Relaxed structures from a DFT study of Ti on Si's site in SiC (P63mc)

They can include metastable forms and reference structures, such as a clean host or a free molecule. Learned potentials proposed many of the starting structures, and made any amorphous part.

A periodic cell (C200Si199Ti), relaxed in DD-r2SCAN (15.1% exact exchange):
400
Lattice="15.3472 0 0 -7.6736 13.291 0 0 0 20.0951" pbc="T T T"
Si 3.069 0 0.007
Si 10.742 2.659 -0.002
Si -3.07 5.317 -0.002
Si 3.069 5.317 -0.001
Si 9.208 5.317 -0.002
Si 1.534 7.975 -0.001
Si 4.604 7.975 -0.001
Si 0 10.633 -0.001
Si 3.069 10.633 -0.001
Si 6.138 10.633 -0.001
C 3.069 0 1.911
C 6.146 0.003 1.874
C 9.21 0.002 1.881
C 12.275 0.002 1.881
C 15.338 0.003 1.874
C -1.537 2.66 1.882
C 1.527 2.664 1.874
C 4.61 2.664 1.874
C 7.675 2.66 1.882
C 10.742 2.659 1.883
C -3.07 5.317 1.883
C -0.003 5.318 1.881
C 3.069 5.317 1.884
C 6.14 5.318 1.881
C 9.208 5.317 1.882
C -4.605 7.973 1.882
C -1.535 7.973 1.881
C 1.534 7.975 1.883
C 4.604 7.975 1.883
C 7.673 7.973 1.881
C -3.068 10.624 1.874
C 0 10.633 1.884
C 3.069 10.633 1.884
C 6.138 10.633 1.884
C 9.206 10.625 1.874
Si -0.003 1.774 2.508
Si 3.069 1.801 2.499
Si 6.14 1.774 2.508
Si 9.209 1.773 2.511
Si 12.276 1.773 2.511
Si -1.536 4.432 2.511
Si 1.531 4.435 2.512
Si 4.607 4.435 2.512
Si 7.674 4.432 2.511
Si 10.743 4.431 2.511
Si -3.07 7.088 2.511
Si -0.001 7.089 2.511
Si 3.069 7.09 2.512
Si 6.139 7.089 2.511
Si 9.208 7.088 2.511
Si -4.605 9.745 2.508
Si -1.533 9.742 2.512
Si 1.535 9.747 2.512
Si 4.603 9.747 2.512
Si 7.671 9.742 2.512
Si -6.164 12.391 2.499
Si -3.046 12.391 2.499
Si 0.005 12.406 2.512
Si 3.069 12.406 2.511
Si 6.133 12.406 2.512
C -0.003 1.774 4.4
C 6.141 1.774 4.4
C 9.21 1.773 4.402
C 12.275 1.774 4.402
C 3.069 1.9 4.362
C -1.537 4.432 4.402
C 7.675 4.432 4.402
C 10.742 4.431 4.402
C 1.523 4.45 4.402
C 4.615 4.45 4.402
C -3.07 7.087 4.402
C 0 7.089 4.401
C 3.069 7.091 4.402
C 6.138 7.089 4.402
C 9.208 7.087 4.402
C -4.605 9.744 4.4
C -1.524 9.728 4.402
C 1.536 9.746 4.402
C 4.602 9.746 4.402
C 7.662 9.728 4.402
C -6.25 12.342 4.361
C -2.96 12.342 4.362
C 0.022 12.405 4.402
C 3.069 12.405 4.401
C 6.116 12.405 4.402
Ti 3.069 0 4.962
Si 6.165 -0.001 5.024
Si 9.217 0.002 5.025
Si 12.268 0.002 5.025
Si 15.32 -0.001 5.024
Si 1.522 2.683 5.024
Si 4.616 2.683 5.024
Si 7.677 2.661 5.023
Si 10.742 2.66 5.024
Si 13.808 2.661 5.023
Si -0.006 5.324 5.025
Si 3.069 5.322 5.023
Si 6.144 5.324 5.025
Si 9.209 5.316 5.024
Si 12.276 5.316 5.024
Si -1.532 7.967 5.025
Si 1.534 7.975 5.023
Si 4.603 7.975 5.023
Si 7.67 7.966 5.025
Si 10.743 7.971 5.023
Si -3.055 10.61 5.024
Si 0.003 10.631 5.022
Si 3.069 10.633 5.023
Si 6.134 10.631 5.023
Si 9.193 10.61 5.024
C 6.143 0.001 6.909
C 9.21 0.001 6.909
C 12.275 0.002 6.909
C 15.342 0.001 6.909
C -1.536 2.659 6.908
C 1.531 2.662 6.909
C 4.606 2.662 6.909
C 7.674 2.659 6.908
C 10.742 2.659 6.908
C -3.07 5.317 6.908
C -0.003 5.318 6.909
C 3.069 5.318 6.907
C 6.14 5.318 6.909
C 9.208 5.317 6.908
C -4.605 7.974 6.908
C -1.535 7.973 6.909
C 1.534 7.975 6.907
C 4.604 7.975 6.907
C 7.673 7.972 6.909
C -3.068 10.629 6.908
C 0 10.633 6.907
C 3.069 10.633 6.907
C 6.138 10.633 6.907
C 9.206 10.629 6.908
C 3.069 0 6.981
Si 1.528 0.89 7.544
Si 4.61 0.89 7.544
Si 7.676 0.887 7.538
Si 10.742 0.888 7.539
Si 13.809 0.887 7.538
Si -0.003 3.547 7.538
Si 3.069 3.546 7.537
Si 6.14 3.547 7.538
Si 9.208 3.545 7.537
Si 12.277 3.545 7.537
Si -1.536 6.202 7.538
Si 1.534 6.203 7.536
Si 4.604 6.203 7.536
Si 7.674 6.202 7.539
Si 10.742 6.202 7.537
Si -3.069 8.858 7.538
Si -0.001 8.86 7.536
Si 3.069 8.861 7.536
Si 6.138 8.86 7.536
Si 9.207 8.858 7.538
Si -4.605 11.512 7.544
Si -1.534 11.519 7.536
Si 1.535 11.52 7.536
Si 4.603 11.52 7.536
Si 7.672 11.519 7.537
C 1.527 0.89 9.435
C 4.61 0.89 9.435
C 7.675 0.887 9.428
C 10.742 0.887 9.428
C 13.81 0.887 9.428
C -0.002 3.546 9.428
C 3.069 3.544 9.427
C 6.14 3.546 9.428
C 9.208 3.545 9.427
C 12.277 3.545 9.427
C -1.536 6.203 9.428
C 1.534 6.203 9.426
C 4.604 6.203 9.426
C 7.674 6.203 9.428
C 10.742 6.203 9.427
C -3.07 8.859 9.428
C -0.001 8.861 9.426
C 3.069 8.861 9.426
C 6.138 8.861 9.427
C 9.207 8.859 9.428
C -4.605 11.511 9.435
C -1.536 11.519 9.427
C 1.534 11.519 9.427
C 4.604 11.519 9.427
C 7.674 11.519 9.427
Si 3.069 0 10.043
Si 9.208 0 10.048
Si 12.277 0 10.048
Si -1.536 2.659 10.048
Si 7.674 2.659 10.048
Si 10.742 2.659 10.048
Si -3.07 5.317 10.048
Si -0.001 5.317 10.048
Si 3.069 5.317 10.047
Si 6.139 5.317 10.048
Si 9.208 5.317 10.048
Si -4.605 7.974 10.048
Si -1.535 7.974 10.048
Si 1.534 7.975 10.047
Si 4.604 7.975 10.047
Si 7.673 7.974 10.048
Si -0.001 10.633 10.047
Si 3.069 10.633 10.047
Si 6.139 10.633 10.047
Si 6.141 0.001 10.051
Si 15.344 0.001 10.051
Si 1.532 2.66 10.051
Si 4.605 2.66 10.051
Si -3.069 10.631 10.051
Si 9.207 10.631 10.051
C 3.069 0 11.93
C 6.139 0 11.934
C 9.208 0 11.932
C 12.277 0 11.932
C 15.345 0 11.934
C -1.535 2.659 11.932
C 1.534 2.66 11.934
C 4.604 2.66 11.934
C 7.673 2.659 11.932
C 10.743 2.659 11.932
C -3.07 5.317 11.932
C 0 5.317 11.932
C 3.069 5.317 11.932
C 6.138 5.317 11.932
C 9.208 5.317 11.932
C -4.605 7.975 11.932
C -1.535 7.975 11.932
C 1.534 7.975 11.931
C 4.604 7.975 11.931
C 7.673 7.975 11.932
C -3.069 10.632 11.934
C 0 10.633 11.932
C 3.069 10.633 11.931
C 6.138 10.633 11.932
C 9.207 10.632 11.934
Si -0.001 1.773 12.561
Si 3.069 1.772 12.56
Si 6.138 1.772 12.561
Si 9.208 1.773 12.56
Si 12.277 1.772 12.56
Si -1.535 4.431 12.56
Si 1.534 4.431 12.561
Si 4.603 4.431 12.561
Si 7.673 4.431 12.56
Si 10.743 4.431 12.56
Si -3.07 7.089 12.56
Si 0 7.089 12.56
Si 3.069 7.089 12.56
Si 6.138 7.089 12.56
Si 9.208 7.089 12.56
Si -4.605 9.747 12.561
Si -1.535 9.747 12.561
Si 1.534 9.747 12.56
Si 4.604 9.747 12.56
Si 7.673 9.747 12.561
Si -6.139 12.405 12.56
Si -3.07 12.405 12.56
Si 0 12.405 12.561
Si 3.069 12.405 12.56
Si 6.138 12.405 12.561
C 9.208 1.772 14.45
C 12.277 1.772 14.45
C -1.535 4.431 14.45
C 7.673 4.431 14.45
C 10.742 4.431 14.45
C -3.07 7.089 14.45
C 0 7.089 14.45
C 6.138 7.089 14.45
C 9.208 7.089 14.45
C 4.604 9.747 14.45
C 3.069 12.405 14.45
C -0.001 1.772 14.451
C 3.069 1.772 14.451
C 6.138 1.773 14.451
C 1.534 4.431 14.451
C 4.604 4.431 14.451
C 3.069 7.089 14.45
C -4.605 9.747 14.45
C -1.535 9.747 14.451
C 1.534 9.747 14.45
C 7.673 9.747 14.451
C -6.139 12.405 14.451
C -3.07 12.405 14.451
C 0 12.405 14.451
C 6.138 12.405 14.451
Si 0 0 15.071
Si 3.069 0 15.071
Si 6.138 0 15.071
Si 9.208 0 15.07
Si 12.277 0 15.07
Si -1.536 2.659 15.07
Si 1.534 2.658 15.071
Si 4.604 2.659 15.071
Si 7.673 2.659 15.07
Si 10.743 2.659 15.07
Si -3.07 5.317 15.07
Si 0 5.317 15.07
Si 3.069 5.317 15.071
Si 6.138 5.317 15.07
Si 9.208 5.317 15.07
Si -4.605 7.975 15.07
Si -1.535 7.975 15.07
Si 1.534 7.975 15.071
Si 4.604 7.975 15.071
Si 7.673 7.975 15.07
Si -6.139 10.633 15.071
Si -3.07 10.633 15.071
Si 0 10.633 15.071
Si 3.069 10.633 15.071
Si 6.138 10.633 15.071
C 0 0.001 16.955
C 3.069 0 16.956
C 6.138 0.001 16.956
C 9.208 0 16.954
C 12.277 0 16.954
C -1.536 2.659 16.953
C 1.534 2.658 16.956
C 4.604 2.658 16.956
C 7.674 2.659 16.953
C 10.743 2.659 16.954
C -3.07 5.317 16.954
C -0.001 5.317 16.954
C 3.069 5.317 16.955
C 6.138 5.317 16.954
C 9.208 5.317 16.954
C -4.605 7.974 16.953
C -1.535 7.975 16.954
C 1.534 7.975 16.955
C 4.604 7.975 16.955
C 7.673 7.975 16.954
C -6.139 10.633 16.955
C -3.07 10.633 16.955
C 0 10.633 16.955
C 3.069 10.633 16.955
C 6.138 10.633 16.955
Si 1.535 0.886 17.584
Si 4.603 0.886 17.584
Si 7.674 0.887 17.581
Si 10.743 0.887 17.582
Si 13.811 0.887 17.581
Si -0.002 3.545 17.581
Si 3.069 3.546 17.583
Si 6.139 3.545 17.581
Si 9.208 3.545 17.582
Si 12.277 3.545 17.582
Si -1.536 6.203 17.582
Si 1.534 6.203 17.583
Si 4.604 6.203 17.583
Si 7.673 6.203 17.582
Si 10.743 6.203 17.582
Si -3.07 8.86 17.581
Si -0.001 8.861 17.583
Si 3.069 8.861 17.584
Si 6.138 8.861 17.583
Si 9.208 8.86 17.581
Si -4.605 11.52 17.584
Si -1.535 11.519 17.582
Si 1.534 11.519 17.583
Si 4.604 11.519 17.583
Si 7.673 11.519 17.582
C 1.535 0.886 19.476
C 4.603 0.886 19.476
C 7.675 0.888 19.47
C 10.743 0.887 19.472
C 13.81 0.888 19.47
C -0.003 3.546 19.47
C 3.069 3.545 19.472
C 6.141 3.546 19.47
C 9.208 3.545 19.472
C 12.277 3.545 19.472
C -1.536 6.203 19.472
C 1.534 6.203 19.473
C 4.604 6.203 19.473
C 7.674 6.203 19.472
C 10.743 6.202 19.472
C -3.07 8.858 19.47
C -0.001 8.861 19.473
C 3.069 8.861 19.474
C 6.138 8.861 19.473
C 9.208 8.859 19.47
C -4.605 11.52 19.476
C -1.535 11.519 19.472
C 1.534 11.519 19.473
C 4.604 11.519 19.473
C 7.672 11.519 19.472
Si 6.142 0.001 20.089
Si 9.209 0.001 20.093
Si 12.276 0.001 20.093
Si 15.343 0.002 20.089
Si -1.537 2.659 20.092
Si 1.531 2.661 20.089
Si 4.606 2.662 20.089
Si 7.674 2.659 20.092
Si -0.002 5.317 20.093
Si 6.139 5.317 20.093
Si -4.605 7.973 20.092
Si -1.535 7.974 20.093
Si 7.673 7.974 20.093
Si -3.069 10.629 20.089
Si 9.207 10.629 20.089

A periodic cell (C200Si199Ti, charge -1, net moment 1 μB), relaxed in DD-r2SCAN (15.1% exact exchange):
400
Lattice="15.3472 0 0 -7.6736 13.291 0 0 0 20.0951" pbc="T T T"
Si 0 0 0.001
Si 3.069 0 0
Si 6.138 0 0
Si 9.208 0.001 -0.001
Si 12.277 0.001 -0.001
Si -1.536 2.659 0.001
Si 1.534 2.658 0.001
Si 4.603 2.658 0
Si 7.674 2.659 0
Si 10.742 2.659 0
Si -3.07 5.317 0
Si -0.001 5.317 -0.001
Si 3.069 5.317 -0.002
Si 6.139 5.317 -0.001
Si 9.208 5.317 -0.001
Si -4.604 7.975 0
Si -1.535 7.975 -0.001
Si 1.534 7.975 -0.002
Si 4.604 7.975 -0.001
Si 7.674 7.974 -0.001
Si -6.139 10.634 0
Si -3.07 10.634 0
Si 3.069 10.633 -0.002
Si 6.138 10.633 -0.002
C 0 0 1.885
C 3.069 0 1.884
C 6.138 -0.001 1.884
C 9.209 0 1.881
C 12.277 0 1.882
C -1.535 2.659 1.884
C 1.535 2.658 1.885
C 4.603 2.658 1.884
C 7.674 2.658 1.883
C 10.743 2.658 1.884
C -3.07 5.316 1.884
C -0.001 5.317 1.882
C 3.069 5.317 1.881
C 6.139 5.317 1.882
C 9.208 5.316 1.883
C -4.604 7.974 1.883
C -1.535 7.974 1.881
C 1.535 7.975 1.882
C 4.604 7.975 1.882
C 7.674 7.974 1.882
C -6.139 10.634 1.884
C -3.069 10.634 1.884
C 0.001 10.632 1.88
C 3.07 10.633 1.882
C 6.138 10.632 1.881
Si -0.001 1.772 2.513
Si 3.069 1.77 2.517
Si 6.139 1.772 2.512
Si 9.208 1.772 2.513
Si 12.278 1.772 2.513
Si -1.535 4.43 2.513
Si 1.535 4.431 2.511
Si 4.604 4.432 2.51
Si 7.674 4.43 2.513
Si 10.743 4.43 2.513
Si -3.069 7.089 2.513
Si 0 7.089 2.511
Si 3.07 7.089 2.511
Si 6.139 7.089 2.512
Si 9.208 7.089 2.513
Si -4.604 9.746 2.512
Si -1.533 9.746 2.509
Si 1.535 9.746 2.511
Si 4.604 9.747 2.511
Si 7.672 9.746 2.51
Si -6.137 12.406 2.517
Si -3.071 12.406 2.517
Si 0.001 12.404 2.509
Si 3.07 12.405 2.511
Si 6.138 12.404 2.511
C -0.001 1.773 4.4
C 3.069 1.77 4.407
C 6.14 1.772 4.399
C 9.209 1.771 4.402
C 12.278 1.772 4.402
C -1.534 4.43 4.402
C 1.535 4.433 4.397
C 4.604 4.434 4.396
C 7.674 4.43 4.402
C 10.743 4.43 4.403
C -3.069 7.089 4.402
C 0.002 7.089 4.399
C 3.07 7.089 4.4
C 6.139 7.089 4.4
C 9.209 7.088 4.402
C -4.604 9.746 4.399
C -1.53 9.745 4.394
C 1.537 9.746 4.4
C 4.604 9.746 4.4
C 7.671 9.745 4.396
C -6.137 12.406 4.407
C -3.071 12.406 4.407
C 0.004 12.402 4.394
C 3.07 12.404 4.399
C 6.137 12.403 4.397
Si -1.534 2.658 5.027
Si 1.534 2.662 5.022
Si 4.605 2.663 5.02
Si 7.673 2.657 5.026
Si 10.743 2.657 5.025
Si -3.069 5.317 5.025
Si 0.001 5.317 5.023
Si 3.07 5.317 5.023
Si 6.138 5.317 5.023
Si 9.208 5.317 5.025
Si -4.603 7.976 5.026
Si -1.532 7.975 5.022
Si 1.536 7.974 5.023
Si 4.605 7.974 5.023
Si 7.673 7.975 5.023
Si -3.064 10.629 5.019
Si 0.002 10.632 5.022
Si 3.07 10.632 5.023
Si 6.139 10.632 5.023
Si 9.205 10.63 5.02
Si -1.529 13.288 5.019
Si 1.536 13.289 5.022
Si 4.604 13.289 5.023
Si 7.67 13.289 5.022
Si 3.07 0 5.05
C -1.535 2.658 6.91
C 1.532 2.67 6.895
C 4.607 2.67 6.891
C 7.674 2.657 6.908
C 10.743 2.658 6.908
C -3.069 5.317 6.908
C 0 5.319 6.904
C 3.07 5.317 6.906
C 6.14 5.319 6.904
C 9.208 5.316 6.907
C -4.603 7.975 6.908
C -1.53 7.972 6.903
C 1.537 7.974 6.906
C 4.605 7.974 6.906
C 7.672 7.973 6.904
C -3.056 10.622 6.888
C 0.004 10.63 6.904
C 3.071 10.631 6.906
C 6.138 10.632 6.906
C 9.199 10.625 6.891
C -1.519 13.284 6.888
C 1.539 13.288 6.903
C 4.602 13.289 6.904
C 7.662 13.288 6.895
C -4.602 13.29 6.953
Si 1.502 0.905 7.54
Si 4.644 0.905 7.535
Si 7.68 0.882 7.538
Si 10.743 0.884 7.537
Si 13.807 0.884 7.54
Si -0.001 3.55 7.54
Si 3.07 3.541 7.535
Si 6.139 3.548 7.539
Si 9.208 3.544 7.538
Si 12.278 3.544 7.538
Si -1.533 6.203 7.537
Si 1.536 6.202 7.536
Si 4.605 6.202 7.536
Si 7.673 6.203 7.537
Si 10.743 6.203 7.538
Si -3.063 8.857 7.538
Si 0.002 8.86 7.536
Si 3.071 8.86 7.536
Si 6.14 8.861 7.536
Si 9.205 8.859 7.539
Si -4.6 11.476 7.535
Si -1.533 11.518 7.533
Si 1.537 11.518 7.536
Si 4.605 11.518 7.536
Si 7.677 11.52 7.535
C 7.712 0.883 9.426
C 10.742 0.886 9.426
C 13.772 0.886 9.428
C 1.353 0.991 9.373
C 4.772 0.967 9.361
C 3.07 3.541 9.424
C 9.21 3.546 9.426
C 12.273 3.547 9.427
C -0.021 3.58 9.429
C 6.153 3.571 9.427
C -1.535 6.203 9.426
C 1.536 6.204 9.427
C 4.604 6.204 9.426
C 7.674 6.203 9.426
C 10.742 6.2 9.426
C -3.048 8.829 9.426
C 9.192 8.836 9.427
C 0.005 8.858 9.426
C 3.071 8.86 9.426
C 6.137 8.86 9.426
C -4.59 11.334 9.361
C -1.529 11.516 9.423
C 1.54 11.516 9.426
C 4.603 11.517 9.427
C 7.676 11.52 9.424
Ti 3.038 0.019 9.918
Si 6.166 0.011 10.041
Si 12.264 0 10.049
Si 15.312 0.012 10.046
Si 1.507 2.682 10.046
Si 4.626 2.659 10.041
Si 7.676 2.658 10.043
Si 10.742 2.658 10.046
Si 13.807 2.661 10.045
Si -3.07 5.318 10.046
Si -0.006 5.329 10.049
Si 3.07 5.312 10.046
Si 6.143 5.323 10.048
Si 9.208 5.317 10.046
Si -4.603 7.973 10.043
Si -1.528 7.965 10.048
Si 1.537 7.974 10.047
Si 4.604 7.975 10.047
Si 7.67 7.967 10.048
Si -6.129 10.614 10.041
Si -3.066 10.604 10.041
Si 0 10.633 10.045
Si 3.071 10.631 10.047
Si 6.143 10.634 10.046
Si 1.546 13.29 10.048
C 6.141 -0.001 11.932
C 15.339 0 11.936
C -1.537 2.659 11.932
C 1.531 2.666 11.936
C 4.605 2.66 11.931
C 7.673 2.658 11.931
C 10.742 2.658 11.931
C -3.07 5.318 11.931
C -0.001 5.322 11.935
C 3.069 5.317 11.932
C 6.138 5.319 11.934
C 9.207 5.317 11.931
C -4.604 7.975 11.93
C -1.532 7.975 11.934
C 1.535 7.975 11.933
C 4.604 7.975 11.932
C 7.671 7.974 11.934
C -3.068 10.632 11.932
C 0.001 10.632 11.931
C 3.069 10.632 11.933
C 6.138 10.633 11.932
C 9.207 10.631 11.931
C 1.536 13.289 11.934
C 4.599 13.289 11.935
C 3.057 0.007 12.033
Si 0.002 1.771 12.559
Si 3.069 1.762 12.565
Si 6.134 1.769 12.556
Si 9.206 1.771 12.558
Si 12.277 1.772 12.558
Si -1.535 4.431 12.558
Si 1.533 4.43 12.561
Si 4.604 4.427 12.558
Si 7.672 4.43 12.557
Si 10.742 4.431 12.557
Si -3.07 7.091 12.557
Si 0 7.091 12.562
Si 3.07 7.088 12.559
Si 6.139 7.089 12.561
Si 9.208 7.09 12.557
Si 1.534 9.747 12.559
Si 4.605 9.747 12.559
Si 7.677 9.749 12.558
Si -4.604 9.752 12.556
Si -1.538 9.75 12.559
Si -6.131 12.41 12.565
Si -3.088 12.416 12.556
Si -0.005 12.406 12.559
Si 3.068 12.404 12.562
Si 6.138 12.407 12.561
C 7.673 4.431 14.45
C 10.742 4.431 14.449
C 9.208 7.089 14.45
C -0.001 1.773 14.454
C 3.067 1.789 14.467
C 6.136 1.773 14.452
C 9.207 1.772 14.45
C 12.276 1.773 14.451
C -1.536 4.431 14.451
C 1.532 4.435 14.454
C 4.604 4.433 14.451
C -3.07 7.09 14.45
C -0.001 7.09 14.453
C 3.069 7.09 14.451
C 6.138 7.089 14.452
C -4.606 9.749 14.452
C -1.535 9.747 14.452
C 1.534 9.747 14.451
C 4.603 9.747 14.451
C 7.671 9.746 14.451
C -6.155 12.399 14.467
C -3.063 12.401 14.46
C 0 12.405 14.452
C 3.068 12.405 14.453
C 6.134 12.405 14.454
Si 3.066 0.002 15.059
Si 6.136 -0.001 15.071
Si 9.206 0 15.07
Si 12.276 0 15.071
Si -1.534 2.658 15.07
Si 1.535 2.662 15.075
Si 4.601 2.661 15.074
Si 7.67 2.657 15.069
Si 10.742 2.658 15.069
Si -3.07 5.318 15.069
Si -0.001 5.318 15.071
Si 3.069 5.317 15.07
Si 6.138 5.317 15.069
Si 9.207 5.317 15.069
Si -4.605 7.978 15.069
Si -1.536 7.977 15.07
Si 1.534 7.976 15.07
Si 4.603 7.975 15.07
Si 7.673 7.976 15.069
Si -3.07 10.636 15.071
Si -0.002 10.634 15.069
Si 3.068 10.633 15.07
Si 6.138 10.633 15.07
Si 9.205 10.635 15.074
Si 7.67 13.289 15.075
C 3.068 0.001 16.954
C 6.139 0.001 16.958
C 9.207 0.001 16.956
C 12.276 0.001 16.957
C 15.343 0.002 16.961
C -1.537 2.659 16.957
C 1.531 2.661 16.961
C 4.605 2.66 16.96
C 7.673 2.659 16.956
C 10.742 2.659 16.955
C -3.071 5.317 16.955
C -0.002 5.317 16.957
C 3.069 5.317 16.956
C 6.139 5.317 16.956
C 9.208 5.317 16.955
C -4.605 7.975 16.956
C -1.536 7.975 16.956
C 1.534 7.975 16.956
C 4.604 7.975 16.955
C 7.673 7.975 16.956
C -3.07 10.632 16.958
C -0.001 10.633 16.956
C 3.069 10.633 16.956
C 6.138 10.633 16.956
C 9.207 10.631 16.96
Si 1.534 0.886 17.583
Si 4.602 0.886 17.582
Si 7.672 0.887 17.584
Si 10.742 0.887 17.583
Si 13.811 0.887 17.586
Si -0.002 3.545 17.586
Si 3.068 3.544 17.584
Si 6.138 3.544 17.585
Si 9.207 3.545 17.582
Si 12.277 3.545 17.583
Si -1.536 6.203 17.583
Si 1.534 6.203 17.583
Si 4.604 6.202 17.583
Si 7.673 6.203 17.582
Si 10.742 6.203 17.582
Si -3.071 8.862 17.584
Si -0.001 8.861 17.582
Si 3.069 8.861 17.583
Si 6.139 8.861 17.583
Si 9.208 8.861 17.585
Si -4.605 11.521 17.582
Si -1.536 11.52 17.583
Si 1.534 11.52 17.582
Si 4.604 11.52 17.583
Si 7.673 11.52 17.584
C 1.534 0.886 19.475
C 4.603 0.886 19.475
C 7.673 0.887 19.475
C 10.742 0.887 19.473
C 13.811 0.887 19.476
C -0.001 3.545 19.476
C 3.069 3.545 19.475
C 6.139 3.545 19.475
C 9.208 3.545 19.473
C 12.277 3.545 19.474
C -1.536 6.203 19.473
C 1.534 6.203 19.473
C 4.604 6.203 19.473
C 7.674 6.202 19.473
C 10.743 6.203 19.473
C -3.07 8.861 19.475
C 0 8.86 19.473
C 3.069 8.861 19.473
C 6.139 8.861 19.473
C 9.208 8.86 19.475
C -4.605 11.52 19.475
C -1.535 11.519 19.474
C 1.535 11.519 19.473
C 4.604 11.52 19.473
C 7.673 11.519 19.475
Si 0 10.633 20.093
